Trigonal Na2ZrSO6 from first principles

This crystal was built from Na2ZrTeO6 (R-3; itself a constructed crystal) by replacing Te by S.

Method
VASP relaxed the cell in PBEsol, with PBE PAW potentials (O, Na_pv, S, Zr_sv), a 520 eV cutoff, Gaussian smearing of 0.02 eV. A copy was also relaxed with the hybrid HSE06 (VASP), the machine-learned potential MACE-MPA-0 and r2SCAN (GPAW).

Computing times, on virtual CPUs of a shared AMD EPYC server
Method | k-points | One run
PBEsol (VASP) | 6×6×6 | not given
r2SCAN (GPAW) | 6×6×6 | 5.8 min on 8 CPUs
HSEsol (VASP) | 3×3×3 | not given
HSE06 (VASP) | 3×3×3 | not given
RPA@r2SCAN (VASP) | n/a | not given
MACE-MPA-0 | n/a | 1 s on 1 CPU
One run is the wall time to compute the 10-atom cell from scratch, at fixed geometry with those k-points, plus any analysis of its bands, orbitals and charges, which differs between methods. Semilocal runs correct the energies, forces and stresses of HSE06 (VASP) for a coarse k-mesh, and a single run's time leaves them out. The RPA's time for a cell covers about twenty starts of its program, on the primitive cell and several k-meshes, which count as one run.

The formation energy's elemental references include the S8 molecule. The HSE06 k-mesh is coarse, which can put its gap about 0.05 eV off.

Structure
data_Na2ZrSO6
_symmetry_space_group_name_H-M 'R-3'
_symmetry_Int_Tables_number 148
_cell_length_a 5.242
_cell_length_b 5.242
_cell_length_c 12.833
_cell_angle_alpha 90
_cell_angle_beta 90
_cell_angle_gamma 120
loop_
_atom_site_label
_atom_site_fract_x
_atom_site_fract_y
_atom_site_fract_z
O1 0.1504 0.3695 0.0918
Na1 0 0 0.2504
Zr1 0 0 0
S1 0 0 0.5

Properties
Property | Method and value
Band gap (eV) | PBEsol gives 2.73, HSE06 gives 4.81, r2SCAN gives 3.28
Formation energy (eV/atom) | PBEsol gives −1.992, HSE06 gives −1.960
Volume per atom (Å³) | PBEsol gives 10.18, HSE06 gives 10.07, MACE-MPA-0 gives 10.71, r2SCAN gives 10.18
Mean static permittivity | PBEsol gives 26.6
Bulk modulus (GPa) | PBEsol gives 166, MACE-MPA-0 gives 160
Harmonic-mean electron mass (m_e) | PBEsol gives 0.534
Mean electronic permittivity | PBEsol gives 4.29

In PBEsol the gap is nearly direct; the valence edge is mainly O p; the conduction edge is mainly Zr d, S s and O p. SCAN+rVV10 in the program VASP has no result, as its relaxation didn't settle in 14 steps.

Stability
At 0 K, PBEsol finds no imaginary vibration at the zone centre. The RPA's numerical error is about 5 meV per atom in a crystal with a clear gap and 15 in one without, or at times three times that, so it doesn't resolve smaller differences. In RPA@r2SCAN (VASP), at the PBEsol geometry and so with some strain energy, this crystal's formation energy from the elements is −2.020 eV/atom.